Relaxed crystal structures

Nb3Si (Pm-3m), relaxed in r2SCAN:
{"group": "Pm-3m", "cell": {"a": 4.06}, "sites": [["Nb", "3c", 0, 0.5, 0.5], ["Si", "1a", 0, 0, 0]]}

LiNb3O3 (Pm-3m), relaxed in r2SCAN:
{"group": "Pm-3m", "cell": {"a": 4.288}, "sites": [["Li", "1a", 0, 0, 0], ["Nb", "3c", 0, 0.5, 0.5], ["O", "3d", 0.5, 0, 0]]}

MgNb3O3 (Pm-3m), relaxed in r2SCAN:
{"group": "Pm-3m", "cell": {"a": 4.356}, "sites": [["Mg", "1a", 0, 0, 0], ["Nb", "3c", 0, 0.5, 0.5], ["O", "3d", 0.5, 0, 0]]}

LiNb3O4 (P-4m2), relaxed in r2SCAN:
{"group": "P-4m2", "cell": {"a": 4.379, "c": 4.43}, "sites": [["Li", "1a", 0, 0, 0], ["Nb", "1b", 0.5, 0.5, 0], ["Nb", "2g", 0, 0.5, 0.449], ["O", "1c", 0.5, 0.5, 0.5], ["O", "1d", 0, 0, 0.5], ["O", "2g", 0, 0.5, 0.9479]]}

LiNb3O4 (P-4m2), no spin, relaxed in r2SCAN:
{"group": "P-4m2", "cell": {"a": 4.36, "c": 4.372}, "sites": [["Li", "1a", 0, 0, 0], ["Nb", "1b", 0.5, 0.5, 0], ["Nb", "2g", 0, 0.5, 0.4465], ["O", "1c", 0.5, 0.5, 0.5], ["O", "1d", 0, 0, 0.5], ["O", "2g", 0, 0.5, 0.9424]]}

NaNb3O3 (Pm-3m), relaxed in r2SCAN:
{"group": "Pm-3m", "cell": {"a": 4.347}, "sites": [["Na", "1a", 0, 0, 0], ["Nb", "3c", 0, 0.5, 0.5], ["O", "3d", 0.5, 0, 0]]}

YNb3O3 (Pm-3m), relaxed in r2SCAN:
{"group": "Pm-3m", "cell": {"a": 4.487}, "sites": [["Y", "1a", 0, 0, 0], ["Nb", "3c", 0, 0.5, 0.5], ["O", "3d", 0.5, 0, 0]]}

CaNb3O3 (Pm-3m), relaxed in r2SCAN:
{"group": "Pm-3m", "cell": {"a": 4.444}, "sites": [["Ca", "1a", 0, 0, 0], ["Nb", "3c", 0, 0.5, 0.5], ["O", "3d", 0.5, 0, 0]]}

KNb3O3 (Pm-3m), relaxed in r2SCAN:
{"group": "Pm-3m", "cell": {"a": 4.489}, "sites": [["K", "1a", 0, 0, 0], ["Nb", "3c", 0, 0.5, 0.5], ["O", "3d", 0.5, 0, 0]]}
